Relaxed structures: amorphous SiO2/HfO2 with an oxide layer of 50% Mo and 50% Sr

Each slab has the added oxide between SiO2 below and HfO2 above. Learned potentials melted, quenched and relaxed it. DFT then relaxed only its middle, for up to 12 steps.

A slab (Hf24Mo4O112Si24Sr4), relaxed in r2SCAN:
168
Lattice="10.5 0 0 0 10.5 0 0 0 30" pbc="T T F"
O 1.498 8.148 5.185
O 4.139 8.991 5.315
O 9.318 9.075 5.287
O 3.448 6.298 5.605
O 6.758 9.815 5.554
Si 2.994 7.885 5.788
Si 0.307 8.926 5.976
O 0.81 10.486 6.079
Si 5.265 9.789 6.241
Si 8.231 9.89 6.213
O 5.073 0.924 6.415
O 8.931 0.849 6.605
O 4.364 3.748 6.646
O 0.397 2.699 6.857
Si 3.603 5.219 6.866
Si 0.012 1.104 6.968
Si 4.455 2.186 7.252
O 2.082 4.79 7.296
O 2.825 8.132 7.396
O 10.45 8.149 7.395
O 2.952 1.601 7.451
O 5.263 8.869 7.618
O 8.076 9.159 7.646
Si 1.056 3.74 7.966
O 4.382 6.175 7.974
O 8.307 6.559 8.066
Si 9.045 8.014 8.224
Si 4.171 7.804 8.254
O 0.596 0.721 8.466
O 5.297 2.321 8.651
Si 2.056 1.378 8.784
O 6.665 4.502 8.767
O 10.365 4.466 8.773
O 1.795 2.931 9.187
Si 7.549 5.804 9.292
Si 5.809 3.451 9.666
O 3.961 8.112 9.804
O 9.44 8.3 9.764
O 2.67 0.58 10.018
O 6.723 6.896 10.12
Si 10.015 4.411 10.329
O 8.648 5.243 10.372
O 4.444 3.829 10.54
O 6.792 2.969 10.875
O 9.719 2.969 11.03
O 0.749 5.009 11.191
Si 4.102 8.235 11.406
Si 9.612 8.257 11.368
Si 2.724 0.479 11.627
Si 6.814 6.985 11.85
O 0.583 7.7 11.76
O 5.62 8.139 11.904
O 3.608 9.688 11.938
Si 4.028 3.287 12.015
O 6.392 5.396 11.995
O 8.386 7.436 11.998
O 9.596 9.719 12.045
O 3.685 1.696 12.146
O 3.12 7.158 12.1
Si 6.738 3.882 12.246
O 1.33 0.533 12.423
Si 9.485 2.896 12.641
O 2.785 4.063 12.621
Si 1.283 4.645 12.68
Si 1.711 7.385 12.886
O 5.37 3.301 13
O 8.094 3.625 13.045
Si 10.382 0.13 13.113
O 9.403 1.418 13.177
O 0.243 3.619 13.369
O 1.322 5.965 13.579
O 6.752 7.016 13.719
O 1.809 8.455 14.048
Sr 5.408 0.969 14.149
O 7.228 9.86 14.203
Mo 6.336 8.41 14.737
O 4.705 9.019 14.662
O 10.46 10.184 14.665
O 7.552 2.16 15.422
O 8.018 5.079 15.614
O 2.524 0.47 15.831
O 4.442 6.359 15.877
Hf 1.31 9.107 15.861
Sr 8.54 10.441 16.319
Mo 7.801 3.586 16.45
O 1.685 6.992 16.358
O 6.968 8.28 16.395
O 5.255 0.466 16.606
Mo 3.201 6.273 17.033
O 10.22 8.821 17.042
Sr 9.84 6.239 17.201
Mo 3.633 0.419 17.25
O 9.373 3.484 17.329
O 2.79 4.593 17.341
O 6.275 3.683 17.388
O 2.765 9.137 17.377
O 3.384 1.982 18.026
O 3.86 7.037 18.608
Sr 6.237 8.606 18.701
O 8.36 7.365 18.928
O 4.183 10.1 19.044
O 8.211 10.111 18.958
O 0.76 4.835 19.131
O 0.922 7.48 19.137
O 0.829 2.304 19.167
O 7.934 2.263 19.207
O 7.997 4.814 19.234
Hf 2.472 3.546 19.297
O 0.984 10.047 19.274
O 4.432 4.394 19.385
Hf 9.744 8.764 19.427
Hf 6.332 3.597 19.468
Hf 2.535 8.689 19.488
Hf 9.637 3.407 19.556
O 5.894 1.96 20.523
O 6.062 7.076 20.502
Hf 7.907 0.75 20.619
Hf 0.939 0.927 20.716
O 2.825 1.963 20.654
Hf 4.421 5.963 20.709
Hf 0.889 6.123 20.737
Hf 7.958 6.232 20.672
Hf 4.431 0.673 20.798
O 2.764 7.208 20.906
O 9.65 1.96 21.001
O 9.708 7.313 21.022
O 2.532 4.66 21.092
O 6.196 10.007 21.134
O 9.635 9.966 21.138
O 6.245 4.685 21.203
O 9.686 4.728 21.178
O 2.679 9.91 21.189
O 0.924 0.601 22.83
O 4.409 0.593 22.824
O 7.929 0.595 22.829
O 4.425 5.846 22.828
O 7.907 5.849 22.829
O 0.925 5.85 22.824
O 0.919 3.327 23.027
O 4.418 3.317 23.011
O 7.914 3.323 23.017
O 0.924 8.573 23.017
O 4.422 8.569 23.019
O 7.926 8.573 23.026
Hf 2.672 4.44 23.308
Hf 6.164 4.442 23.312
Hf 9.666 4.438 23.31
Hf 2.673 9.691 23.31
Hf 6.172 9.684 23.308
Hf 9.676 9.692 23.316
Hf 0.92 1.854 24.413
Hf 4.416 1.853 24.405
Hf 7.917 1.856 24.407
Hf 0.924 7.106 24.407
Hf 4.421 7.103 24.411
Hf 7.92 7.102 24.413
O 2.668 0.562 24.785
O 6.167 0.562 24.772
O 9.674 0.564 24.787
O 2.673 3.005 24.836
O 6.164 3.003 24.836
O 9.662 3.003 24.835
O 2.673 5.813 24.779
O 6.166 5.811 24.79
O 9.669 5.813 24.776
O 2.671 8.255 24.837
O 6.171 8.252 24.838
O 9.676 8.253 24.839

A slab (Hf24Mo4O112Si24Sr4), relaxed in r2SCAN:
168
Lattice="10.5 0 0 0 10.5 0 0 0 30" pbc="T T F"
O 9.98 6.447 5.225
O 8.835 9.25 5.245
O 1.002 4.284 5.571
O 8.344 1.584 5.652
Si 9.176 7.733 5.863
O 4.013 0.08 6.026
O 3.7 4.014 5.988
O 8.813 4.104 5.966
O 5.351 8.254 6.019
O 2.123 1.965 6.091
Si 10.143 5.045 6.065
O 7.734 7.048 6.055
Si 8.335 0.041 6.174
O 6.27 3.27 6.237
Si 2.203 3.553 6.396
Si 7.845 2.907 6.487
O 1.362 9.98 6.45
O 6.756 10.362 6.514
O 5.545 5.747 6.606
Si 5.262 9.753 6.642
Si 2.582 0.539 6.679
Si 6.294 7.138 6.736
Si 5.084 4.227 6.805
O 10.095 8.07 7.16
O 9.394 0.018 7.429
Si 0.196 9.522 7.515
O 10.331 5.324 7.667
O 1.98 3.914 7.985
O 7.871 2.614 8.102
O 4.989 9.603 8.229
O 2.798 0.661 8.278
O 6.611 7.559 8.284
O 4.756 4.007 8.374
Si 0.583 4.335 8.714
O 10.26 2.956 8.887
O 0.914 9.46 8.964
Si 5.953 8.707 9.217
Si 8.8 2.549 9.418
Si 2.079 10.432 9.542
O 7.228 9.508 9.803
Si 4.229 4.011 9.886
O 8.715 1.074 10.029
O 2.912 3.111 10.071
O 0.812 5.026 10.156
O 3.84 5.535 10.325
O 3.17 9.721 10.437
O 1.4 1.018 10.527
O 5.127 8.148 10.477
O 8.389 3.506 10.645
Si 7.557 0.247 10.76
O 6.176 1.032 11.043
O 5.268 3.407 10.987
Si 2.277 2.17 11.218
Si 4.076 8.922 11.502
Si 0.851 4.624 11.739
O 7.287 5.417 11.823
Si 3.478 6.137 11.77
Si 5.169 2.015 11.855
O 3.062 7.679 11.944
O 3.595 1.62 11.977
O 1.212 3.077 12.024
Si 8.385 4.257 12.073
O 8.259 10.286 12.17
O 9.869 4.892 12.318
O 2.124 5.445 12.41
O 6.918 7.806 12.538
O 4.809 5.988 12.729
O 4.699 9.623 12.749
Si 6.412 6.279 12.837
Mo 8.224 8.839 13.312
O 5.626 2.144 13.387
O 7.917 3.404 13.364
O 9.736 8.074 13.509
O 1.723 1.383 14.179
Si 6.783 2.768 14.398
O 6.83 6.041 14.373
Sr 2.222 7.071 14.707
O 7.649 9.327 14.836
O 0.361 5.305 14.851
Sr 5.271 10.196 15.06
O 7.295 1.594 15.309
O 5.944 3.88 15.276
O 2.683 9.538 15.288
Mo 1.479 0.313 15.477
O 3.769 5.288 15.577
O 5.096 7.503 15.604
Mo 5.467 5.787 15.714
O 10.383 9.913 15.655
O 10.171 2.679 15.787
Mo 10.314 4.346 16.197
Sr 3.608 3.034 16.679
O 8.733 4.853 16.948
O 1.24 7.299 16.938
O 8.501 7.605 16.87
O 4.82 0.987 17.043
O 1.751 1.214 16.993
Hf 10.187 8.473 17.11
O 1.089 4.582 17.439
Sr 8.213 1.416 17.508
O 5.983 5.608 17.464
Hf 8.206 6.293 18.327
O 10.322 9.804 18.616
O 6.364 2.574 18.713
O 3.333 5.025 18.71
Hf 1.628 6.24 18.747
O 10.287 2.242 18.843
O 3.148 2.334 18.948
O 10.063 7.088 18.919
O 3.239 7.545 18.881
O 3.099 10.309 18.878
Hf 5.005 0.958 18.983
O 6.649 7.376 19.04
O 6.831 10.338 19.022
Hf 1.462 1.026 19.178
Hf 4.859 6.358 19.194
O 8.392 4.742 19.758
O 1.213 4.798 20.162
Hf 10.093 3.498 20.333
Hf 6.721 3.49 20.38
Hf 3.192 3.697 20.355
O 5.146 4.863 20.443
Hf 10.333 8.694 20.387
Hf 6.569 8.929 20.379
Hf 3.152 9.012 20.383
O 4.872 10.076 20.624
O 1.443 7.519 20.735
O 1.326 10.11 20.677
O 1.444 2.347 20.859
O 4.904 2.357 20.866
O 8.398 2.397 20.921
O 4.879 7.59 20.861
O 8.441 8.139 20.855
O 3.161 3.55 22.513
O 6.666 3.554 22.516
O 10.162 3.551 22.51
O 3.176 8.804 22.521
O 6.672 8.805 22.526
O 10.167 8.8 22.523
O 3.167 1.028 22.711
O 6.668 1.031 22.717
O 10.167 1.026 22.704
O 3.167 6.28 22.708
O 6.667 6.281 22.715
O 10.167 6.28 22.709
Hf 1.416 2.145 22.995
Hf 4.916 2.146 23.002
Hf 8.419 2.146 22.998
Hf 1.418 7.396 23.003
Hf 4.919 7.397 23.007
Hf 8.419 7.399 23.008
Hf 3.164 4.81 24.095
Hf 6.666 4.811 24.099
Hf 10.165 4.809 24.093
Hf 3.169 10.062 24.102
Hf 6.669 10.063 24.107
Hf 10.169 10.064 24.1
O 1.415 0.713 24.526
O 4.915 0.713 24.531
O 8.422 0.714 24.528
O 1.414 3.52 24.463
O 4.915 3.52 24.469
O 8.416 3.522 24.467
O 1.416 5.96 24.524
O 4.913 5.96 24.53
O 8.418 5.961 24.528
O 1.421 8.771 24.472
O 4.919 8.773 24.477
O 8.419 8.772 24.48

A slab (Hf24Mo4O112Si24Sr4), relaxed in r2SCAN:
168
Lattice="10.5 0 0 0 10.5 0 0 0 30" pbc="T T F"
O 6.786 10.088 5.277
O 1.712 0.873 5.405
O 9.535 0.22 5.482
O 4.285 0.281 5.47
O 4.627 8.132 5.536
O 7.779 2.079 5.836
O 3.583 2.873 5.829
O 4.343 5.45 5.784
O 2.183 6.984 5.852
Si 5.308 9.598 5.888
Si 8.001 0.454 6.015
Si 3.167 1.306 6.038
Si 0.483 0.132 6.217
Si 3.774 6.914 6.248
O 9.868 6.897 6.161
O 8.024 4.979 6.428
O 0.832 9.074 6.49
Si 4.42 4.039 6.612
Si 0.841 7.464 6.64
Si 7.532 3.424 6.76
O 5.934 3.531 6.819
Si 8.569 6.41 7.051
O 7.524 7.674 7.293
O 5.565 9.463 7.485
O 7.997 10.326 7.544
O 3.092 1.121 7.643
O 0.487 0.898 7.664
O 3.866 6.94 7.893
Si 7.041 9.083 8.046
O 8.294 2.97 8.112
O 3.903 4.361 8.126
O 1.005 6.893 8.164
Si 1.804 0.98 8.608
O 9.058 6.115 8.561
Si 3.947 5.738 8.999
Si 10.423 6.462 9.306
O 1.754 2.263 9.538
O 1.912 10.114 9.503
O 7.193 8.871 9.595
Si 8.488 2.743 9.721
O 5.28 5.827 9.962
O 9.948 2.197 10.112
O 0.401 5.13 10.075
O 7.32 1.733 10.244
O 2.82 5.825 10.155
O 10.176 7.604 10.418
O 8.228 4.087 10.624
Si 0.889 2.359 10.994
Si 1.68 5.138 11.066
Si 1.758 10.112 11.104
Si 6.915 9.006 11.155
O 1.938 3.621 11.514
Si 5.532 6.269 11.501
O 5.844 7.862 11.538
O 0.274 9.755 11.591
O 6.163 10.345 11.559
O 1.893 1.107 11.681
Si 6.731 1.366 11.722
O 2.965 9.148 11.665
Si 9.871 8.443 11.768
O 8.309 8.808 11.917
Si 8.097 4.668 12.114
O 6.657 5.394 12.205
O 5.612 2.259 12.37
O 10.482 2.499 12.446
O 9.273 5.707 12.415
O 1.39 5.956 12.427
O 4.236 6.391 12.523
O 8.059 1.133 12.723
Mo 3.785 8.182 13.011
Sr 3.426 2.296 13.142
O 10.325 7.818 13.185
Si 9.168 2.211 13.297
O 8.243 3.604 13.346
Si 0.024 6.206 13.326
O 4.888 9.19 13.822
O 2.486 8.028 14.099
O 7.053 7.386 14.412
O 1.955 0.375 14.767
O 9.461 1.827 14.812
O 0.14 5.677 14.821
O 3.573 3.859 15.057
Sr 7.695 0.057 15.21
O 9.934 9.728 15.536
O 4.617 6.919 15.687
Mo 6.344 7.113 15.928
Sr 8.954 3.833 16.023
Sr 2.063 6.745 16.02
Mo 0.927 10.41 16.067
O 7.184 5.635 16.631
Mo 3.586 3.679 16.784
O 7.429 1.738 16.927
O 6.814 8.632 16.851
O 3.408 1.934 17.072
O 1.597 8.988 17.096
O 2.044 4.635 17.248
O 0.802 1.245 17.271
O 5.03 4.496 17.346
O 8.592 3.98 18.532
O 5.531 6.977 18.6
Hf 6.739 5.146 18.684
Hf 7.167 1.429 18.763
O 8.406 10.128 18.775
O 5.848 10.406 18.802
Hf 2.145 1.614 18.912
O 2.622 6.88 18.907
O 8.069 6.867 18.9
O 3.226 10.347 18.873
Hf 6.855 8.603 18.981
O 6.24 3.209 19.146
O 3.341 3.404 19.059
Hf 1.862 8.85 19.179
Hf 1.893 4.91 19.33
O 0.804 3.08 19.538
O 0.858 0.196 19.737
O 0.08 8.337 19.955
O 0.143 5.443 20.087
Hf 9.465 3.6 20.229
Hf 4.324 6.891 20.305
O 5.482 5.207 20.411
Hf 9.276 6.863 20.445
Hf 9.546 10.213 20.363
Hf 4.538 10.407 20.45
O 8.667 1.669 20.498
Hf 4.738 3.242 20.534
O 5.516 8.568 20.573
O 5.712 1.494 20.821
O 3.111 1.605 20.837
O 8.199 5.105 20.922
O 2.991 5.202 20.938
O 2.981 8.637 20.874
O 8.186 8.645 20.896
O 4.177 3.384 22.54
O 9.428 3.38 22.536
O 4.177 6.883 22.539
O 9.426 6.879 22.537
O 4.177 10.381 22.539
O 9.426 10.379 22.537
O 1.649 3.38 22.735
O 6.899 3.38 22.734
O 1.649 6.882 22.734
O 6.898 6.88 22.732
O 1.649 10.382 22.735
O 6.898 10.38 22.733
Hf 2.761 1.631 23.023
Hf 8.011 1.63 23.019
Hf 2.762 5.133 23.023
Hf 8.012 5.13 23.019
Hf 2.763 8.632 23.022
Hf 8.011 8.631 23.02
Hf 0.174 3.38 24.123
Hf 5.426 3.38 24.124
Hf 0.174 6.879 24.122
Hf 5.425 6.879 24.123
Hf 0.175 10.379 24.124
Hf 5.425 10.379 24.124
O 1.32 1.629 24.547
O 4.128 1.633 24.497
O 6.57 1.63 24.546
O 9.377 1.633 24.494
O 1.318 5.13 24.545
O 4.128 5.137 24.499
O 6.57 5.129 24.545
O 9.378 5.132 24.495
O 1.32 8.63 24.547
O 4.128 8.633 24.498
O 6.571 8.629 24.543
O 9.377 8.631 24.495

A slab (Hf24Mo4O112Si24Sr4), relaxed in r2SCAN:
168
Lattice="10.5 0 0 0 10.5 0 0 0 30" pbc="T T F"
O 10.209 9.089 5.371
O 5.078 9.391 5.436
O 7.659 10.104 5.361
O 9.969 1.146 5.459
O 5.818 1.536 5.476
O 4.571 6.675 5.552
O 2.568 8.235 5.571
O 1.618 2.688 5.722
Si 6.171 0 5.937
O 4.926 4.071 5.923
Si 9.177 10.267 5.892
O 2.42 5.132 5.963
Si 4.148 8.184 6.026
O 7.561 3.459 6.111
Si 1.2 8.951 6.085
O 1.77 10.483 6.097
Si 0.911 1.338 6.228
Si 6.017 2.934 6.315
Si 4.015 5.354 6.34
Si 1.333 4.062 6.556
O 10.188 4.301 6.563
Si 8.727 3.839 7.2
O 0.701 8.116 7.389
O 9.097 10.41 7.532
O 6.209 0.022 7.567
O 4.386 8.223 7.648
O 0.667 1.459 7.827
O 5.759 2.565 7.886
O 4.184 5.686 7.949
O 1.819 3.884 8.078
O 8.077 5.046 8.061
O 8.884 2.545 8.173
Si 9.695 1.157 8.417
Si 5.887 1.155 8.677
Si 4.749 7.035 8.709
O 6.361 6.863 8.919
Si 0.97 7.788 8.924
O 1.548 6.273 9.103
Si 7.22 5.559 9.302
O 4.524 0.844 9.491
Si 1.546 4.691 9.494
O 9.997 7.976 9.562
O 2.03 8.748 9.68
O 7.061 1.23 9.782
O 6.12 4.519 9.92
O 9.863 0.805 9.982
O 4.221 7.373 10.183
O 0.131 4.535 10.354
O 8.327 5.742 10.443
O 2.644 4.154 10.524
Si 3.033 8.274 10.877
Si 4.213 0.659 11.068
Si 9.405 8.18 11.058
O 7.86 8.364 11.211
Si 9.635 5.384 11.298
Si 7.054 1.404 11.393
O 3.811 9.632 11.389
Si 6.023 4.178 11.488
Si 9.87 0.511 11.603
O 3.153 1.733 11.571
O 7.054 2.967 11.806
O 10.223 9.398 11.807
O 5.648 0.72 11.903
Si 3.048 3.363 11.898
O 10.086 6.86 11.864
O 8.287 0.666 12.057
O 4.616 3.786 12.069
O 2.51 7.53 12.14
O 6.483 5.524 12.321
Sr 6.032 8.525 12.514
O 0.284 1.321 12.564
O 9.088 4.684 12.687
O 2.272 3.61 13.232
Mo 7.719 5.506 13.727
Sr 1.037 8.094 13.739
O 7.472 7.167 14.075
Sr 1.356 1.899 14.488
O 6.957 9.972 14.565
O 6.848 4.425 14.754
O 2.367 9.93 14.792
O 9.341 5.79 15.164
O 4.69 6.936 15.414
O 1.975 6.555 15.559
O 0.073 3.494 16.186
Si 3.079 9.989 16.208
O 4.778 10.045 16.168
Mo 6.611 9.992 16.234
Mo 3.423 6.655 16.502
Sr 5.549 3.239 16.638
Mo 9.523 4.791 16.604
O 7.239 1.061 16.843
O 7.446 8.537 16.87
O 2.679 0.867 16.962
O 7.872 4.27 17.013
O 3.528 4.871 17.049
O 2.843 8.537 17.02
O 9.8 5.668 18.19
O 4.269 6.935 18.453
O 3.966 2.808 18.674
O 1.422 2.919 18.819
O 9.138 2.864 18.843
O 1.752 6.395 18.83
O 6.532 10.007 18.82
O 9.061 10.008 18.756
O 6.604 2.958 18.857
O 7.015 6.408 18.888
O 1.372 9.893 18.906
O 3.883 9.971 18.924
Hf 2.673 1.143 19.045
Hf 2.702 4.493 18.956
Hf 7.796 8.36 18.956
Hf 7.941 1.196 19.131
Hf 7.95 4.573 19.207
Hf 2.76 8.28 19.187
O 9.456 7.914 20.058
Hf 5.375 6.512 20.231
Hf 0.053 2.869 20.337
Hf 5.234 2.926 20.348
O 4.191 4.792 20.28
Hf 0.244 6.334 20.267
Hf 10.486 9.874 20.287
Hf 5.234 9.986 20.39
O 9.377 1.134 20.61
O 4.11 1.237 20.632
O 9.426 4.743 20.571
O 1.472 4.621 20.748
O 4.161 8.144 20.679
O 6.7 8.246 20.715
O 1.389 1.176 20.754
O 6.669 1.201 20.77
O 6.649 4.664 20.796
O 1.388 8.128 20.797
O 0.273 2.92 22.439
O 5.523 2.922 22.443
O 0.278 6.423 22.442
O 5.526 6.421 22.442
O 0.276 9.925 22.442
O 5.526 9.924 22.444
O 2.801 2.922 22.641
O 8.052 2.921 22.639
O 2.805 6.42 22.64
O 8.054 6.421 22.637
O 2.804 9.922 22.64
O 8.053 9.922 22.646
Hf 1.69 1.171 22.925
Hf 6.941 1.171 22.928
Hf 1.691 4.671 22.926
Hf 6.94 4.671 22.926
Hf 1.693 8.171 22.926
Hf 6.942 8.171 22.927
Hf 4.276 2.921 24.03
Hf 9.528 2.92 24.026
Hf 4.279 6.42 24.029
Hf 9.527 6.42 24.027
Hf 4.278 9.921 24.029
Hf 9.53 9.92 24.03
O 0.326 1.172 24.399
O 5.574 1.173 24.401
O 0.323 4.671 24.397
O 5.574 4.67 24.399
O 8.382 4.671 24.45
O 0.325 8.173 24.398
O 5.575 8.169 24.4
O 3.133 1.172 24.452
O 8.384 1.173 24.454
O 3.132 4.672 24.455
O 3.134 8.172 24.451
O 8.384 8.168 24.453

A slab (Hf24Mo4O112Si24Sr4), relaxed in r2SCAN:
168
Lattice="10.5 0 0 0 10.5 0 0 0 30" pbc="T T F"
O 7.376 3.233 5.108
O 6.539 0.26 5.516
Si 7.037 1.801 5.893
O 9.09 5.178 6.008
Si 7.638 4.477 6.149
O 6.461 5.6 6.062
O 8.537 1.467 6.421
O 4.227 7.091 6.522
O 10.352 9.984 6.478
O 5.668 2.308 6.633
O 6.605 8.215 6.581
O 0.634 2.072 6.701
O 10.481 7.232 6.736
Si 6.073 9.755 6.733
Si 5.798 6.813 6.891
O 4.453 9.65 6.87
Si 9.944 0.983 7.008
O 2.06 8.692 7.003
O 3.15 3.108 7.098
O 0.946 4.693 7.11
Si 10.15 5.696 7.134
Si 3.575 8.362 7.34
Si 0.469 8.68 7.253
Si 1.544 3.213 7.439
O 7.687 3.846 7.647
Si 4.573 2.698 7.759
O 6.627 10.364 8.149
O 5.784 6.479 8.498
O 9.738 0.863 8.608
O 9.519 5.755 8.627
O 4.537 1.378 8.715
O 5.279 3.87 8.674
O 0.088 8.867 8.835
O 3.736 7.984 8.929
O 1.504 2.949 9.027
Si 6.876 3.673 9.031
Si 5.978 0.838 9.28
O 6.981 2.115 9.473
Si 0.044 10.293 9.545
O 1.567 0.375 9.566
Si 5.021 7.334 9.674
O 7.697 4.557 10.108
Si 1.781 1.85 10.171
Si 9.169 5.275 10.165
O 6.053 8.394 10.314
O 5.814 0.343 10.816
O 3.236 2.092 10.785
O 10.39 4.343 10.767
O 4.168 6.689 10.894
O 10.046 9.896 11.034
O 1.684 6.131 11.092
O 9.014 6.422 11.32
O 1.889 8.584 11.29
O 0.802 1.882 11.506
Si 2.765 7.223 11.543
Si 5.882 9.268 11.698
Si 1.047 4.85 11.82
Si 0.561 9.128 12.059
Si 3.4 2.725 12.262
O 2.377 4.014 12.256
O 4.356 9.573 12.338
O 5.003 2.709 12.445
O 7.052 10.031 12.63
Mo 6.342 1.329 12.809
O 5.887 7.842 12.823
O 7.738 2.25 12.912
Si 9.514 6.543 12.886
O 10.351 7.978 12.946
Si 1.156 1.34 13.008
O 0.232 5.416 13.127
O 1.005 10.252 13.135
O 3.167 7.34 13.155
O 2.693 1.74 13.378
Si 4.463 8.354 13.471
O 0.137 2.047 14.056
O 8.501 6.485 14.092
O 5.839 1.125 14.427
O 8.536 0.098 14.919
Sr 7.217 8.464 14.945
O 4.648 8.757 14.973
O 2.717 4.7 15.179
Sr 1.631 7.04 15.21
Mo 9.359 1.549 15.304
O 8.349 2.878 15.619
O 5.361 4.65 15.936
O 1.954 9.611 15.871
Sr 4.114 0.346 16.106
Sr 7.771 5.21 16.185
Mo 3.755 4.689 16.59
O 10.186 1.125 16.834
O 6.713 7.169 16.895
O 10.25 7.878 16.851
O 3.103 6.463 16.97
O 3.423 2.978 17.222
Hf 0.657 9.636 17.171
O 6.316 1.631 17.484
O 4.062 0.225 18.53
O 8.301 3.14 18.633
O 4.491 5.304 18.609
O 8.472 5.853 18.595
O 1.465 8.443 18.638
O 1.186 0.506 18.731
O 8.361 8.432 18.744
O 1.202 3.052 18.791
O 1.206 5.877 18.81
Hf 6.673 7.289 18.83
O 4.781 8.102 18.792
O 8.335 0.687 18.903
Hf 10.08 7.209 18.927
Hf 3.089 7.007 18.993
Hf 2.994 1.944 19.057
Mo 6.79 1.997 19.086
Hf 10.051 1.95 19.166
O 4.955 2.585 19.326
Hf 4.676 9.704 20.168
Hf 4.821 4.387 20.349
Hf 1.266 4.531 20.291
Hf 8.344 4.678 20.255
Hf 8.308 9.74 20.304
O 10.133 8.671 20.422
O 6.535 8.769 20.421
Hf 1.391 9.744 20.366
O 6.459 0.756 20.542
O 2.99 3.41 20.515
O 6.734 3.431 20.505
O 9.976 3.437 20.554
O 6.533 5.945 20.554
O 3.036 8.58 20.566
O 3.063 5.907 20.729
O 9.99 6 20.734
O 2.972 0.698 20.773
O 10.097 0.724 20.77
O 1.284 4.837 22.4
O 4.778 4.838 22.399
O 8.281 4.843 22.394
O 1.279 10.089 22.397
O 4.787 10.09 22.395
O 8.278 10.091 22.397
O 1.28 2.114 22.597
O 4.784 2.114 22.59
O 8.282 2.119 22.581
O 1.284 7.363 22.592
O 4.781 7.365 22.588
O 8.281 7.366 22.59
Hf 3.031 1.001 22.88
Hf 6.534 0.998 22.879
Hf 10.029 1.001 22.881
Hf 3.032 6.248 22.884
Hf 6.53 6.25 22.879
Hf 10.031 6.252 22.88
Hf 1.281 3.587 23.984
Hf 4.783 3.583 23.981
Hf 8.281 3.585 23.976
Hf 1.281 8.835 23.98
Hf 4.783 8.835 23.979
Hf 8.28 8.835 23.981
O 6.53 4.875 24.35
O 3.031 10.128 24.349
O 3.033 2.436 24.407
O 6.536 2.434 24.404
O 10.026 2.437 24.407
O 3.031 4.877 24.358
O 10.03 4.878 24.351
O 3.033 7.687 24.408
O 6.53 7.684 24.407
O 10.031 7.687 24.406
O 6.531 10.127 24.355
O 10.026 10.128 24.352
